Relaxed structures from a DFT study of the aqueous cleavage of the Si-O bond of Si(OH)3-OSn(OH)3 (a cluster model of a silicate of Sn) by HF2⁻; 3 further explicit waters

They can include metastable forms and fragments. Learned potentials proposed many of the starting structures.

The reactants' complex (2 F, 13 H, 10 O, 1 Si and 1 Sn atoms, charge -1, singlet), relaxed in B3LYP-D4 in a continuum of water:
27
pbc="F F F"
O 2.088 -1.775 -0.899
Sn 0.985 -0.352 -0.015
O 1.1 -1.118 2.031
O -0.097 1.303 0.966
O -0.74 -1.368 -0.166
Si -2.337 -1.33 0.085
O -3.042 -0.118 -0.767
O -3.061 -2.731 -0.392
O -2.692 -1.257 1.683
F -0.853 0.004 3.037
F -1.538 2.002 -0.982
O 2.67 0.753 0.224
O 0.45 0.716 -1.833
O 2.693 2.136 -2.131
H 1.523 -2.51 -1.184
H 0.321 -0.717 2.582
H -0.534 0.987 1.812
H -2.522 0.723 -0.881
H -3.143 -2.885 -1.344
H -2.035 -0.788 2.263
H 1.202 1.311 -2.12
H 2.535 1.438 0.899
H 3.328 1.785 -2.774
H -0.361 1.302 -1.645
H -0.776 1.699 0.33
H 2.91 1.688 -1.274
H 1.926 -0.896 2.495

The products' complex (2 F, 13 H, 10 O, 1 Si and 1 Sn atoms, charge -1, singlet), relaxed in B3LYP-D4 in a continuum of water:
27
pbc="F F F"
O 0.422 3.142 1.321
Sn 0.122 1.136 1.17
O 2.042 0.424 1.304
O -0.628 -0.934 1.152
O 0.339 1.045 -0.861
Si 2.103 -1.927 -1.464
O 2.05 -0.442 -2.117
O 0.818 -2.858 -1.813
O 2.437 -1.884 0.123
F 3.326 -2.686 -2.194
F -1.417 -1.948 -0.96
O -2.08 1.526 0.79
O -0.333 0.972 3.141
O -2.564 0.316 -1.492
H 0.718 3.502 0.47
H 2.333 0.4 2.229
H -3.456 0.219 -1.857
H 1.405 0.187 -1.658
H -0.08 -2.533 -1.504
H -0.506 1 -1.338
H -0.228 1.833 3.574
H -2.268 2.477 0.71
H -2.393 1.1 -0.069
H 2.313 -1.006 0.606
H -1.304 -1.102 1.829
H -2.205 -0.606 -1.365
H -0.968 -1.352 0.273

An intermediate (2 F, 13 H, 10 O, 1 Si and 1 Sn atoms, charge -1, singlet), relaxed in B3LYP-D4 in a continuum of water:
27
pbc="F F F"
O -1.261 -1.062 -2.914
Sn -0.915 -0.79 -0.944
O 0.935 0.282 -1.584
O -2.61 -1.73 -0.391
O -0.384 -0.552 0.969
Si 1.069 -0.31 1.701
O 1.355 -0.827 3.269
O 2.217 0.587 0.826
O 1.743 -1.816 1.058
F 0.478 1.245 2.394
F -0.091 2.403 -2.332
O -1.796 1.187 -1.015
O 0.368 -2.576 -0.894
O -1.815 2.222 1.421
H -0.515 -0.748 -3.449
H 1.537 0.453 -0.814
H -3.147 -1.955 -1.167
H 1.108 -0.168 3.934
H 2.186 1.535 1.023
H 2.7 -1.926 1.136
H 0.866 -2.739 -1.713
H -0.971 1.876 1.798
H -1.177 1.793 -1.576
H 1.049 -2.383 -0.136
H 0.638 1.204 -1.937
H -1.728 3.187 1.437
H -1.839 1.607 -0.1

An intermediate (2 F, 13 H, 10 O, 1 Si and 1 Sn atoms, charge -1, singlet), relaxed in B3LYP-D4 in a continuum of water:
27
pbc="F F F"
O -0.525 -2.615 -2.149
Sn -0.138 -1.277 -0.673
O 1.863 -1.03 -1.113
O -2.356 -1.348 -0.27
O -0.119 0.302 0.615
Si 1.013 1.325 1.227
O 2.447 0.687 1.805
O 0.789 2.974 1.056
O 1.932 1.456 -0.433
F 0.298 1.333 2.793
F 0.418 2.271 -2.244
O -0.771 0.164 -2.19
O 0.052 -2.675 0.787
O -2.501 0.18 1.865
H -0.438 -3.52 -1.811
H 2.062 -1.286 -2.027
H -2.467 -0.305 2.704
H 2.4 0.438 2.74
H 0.305 3.368 1.796
H 1.35 1.877 -1.159
H 0.345 -2.255 1.611
H -0.774 -0.213 -3.085
H -0.257 1.091 -2.235
H 2.1 0.52 -0.776
H -2.886 -0.975 -0.995
H -1.554 0.334 1.608
H -2.589 -0.821 0.553

An intermediate (2 F, 13 H, 10 O, 1 Si and 1 Sn atoms, charge -1, singlet), relaxed in B3LYP-D4 in a continuum of water:
27
pbc="F F F"
O 0.717 -2.833 2.064
Sn 0.383 -1.08 1.088
O 2.358 -0.714 0.823
O 0.179 0.094 2.827
O 0.151 0.719 -0.029
Si -1.086 1.747 -1.02
O -1.048 2.942 0.134
O -2.207 0.539 -0.935
O 0.106 1.733 -2.223
F -2.101 2.693 -2.013
F -0.014 2.425 2.589
O 0.484 -2.16 -0.87
O -1.647 -1.243 0.964
O 1.321 -0.612 -2.785
H -0.082 -3.127 2.528
H 2.887 -1.364 1.311
H 0.093 1.319 2.703
H -0.618 2.717 0.988
H -2.045 -0.179 -0.27
H 0.882 0.265 -2.625
H -1.914 -2.156 0.775
H -0.368 -2.539 -1.141
H 0.794 -1.576 -1.642
H -0.136 2.251 -3.004
H 0.861 -0.104 3.488
H 1.023 -0.894 -3.663
H 1.027 1.135 -0.062

An intermediate (2 F, 13 H, 10 O, 1 Si and 1 Sn atoms, charge -1, singlet), relaxed in B3LYP-D4 in a continuum of water:
27
pbc="F F F"
O -0.567 -2.808 -2.158
Sn -0.33 -1.383 -0.723
O 1.665 -1.05 -1.123
O -2.328 -1.387 -0.281
O -0.212 0.464 0.579
Si 1.05 1.429 1.209
O 2.38 0.642 1.823
O 0.959 3.078 1.014
O 1.876 1.375 -0.418
F 0.265 1.486 2.725
F 0.503 2.233 -2.256
O -0.759 0.144 -2.239
O 0.132 -2.495 0.913
O -2.558 0.223 1.815
H 0.283 -2.996 -2.585
H 2.215 -1.669 -0.618
H -2.535 -0.283 2.641
H 2.305 0.416 2.761
H 0.508 3.535 1.738
H 1.337 1.825 -1.181
H -0.66 -2.932 1.261
H -0.736 -0.229 -3.135
H -0.221 1.044 -2.263
H 1.967 0.404 -0.728
H -2.85 -1.058 -1.029
H -1.023 0.448 1.168
H -2.667 -0.454 1.091
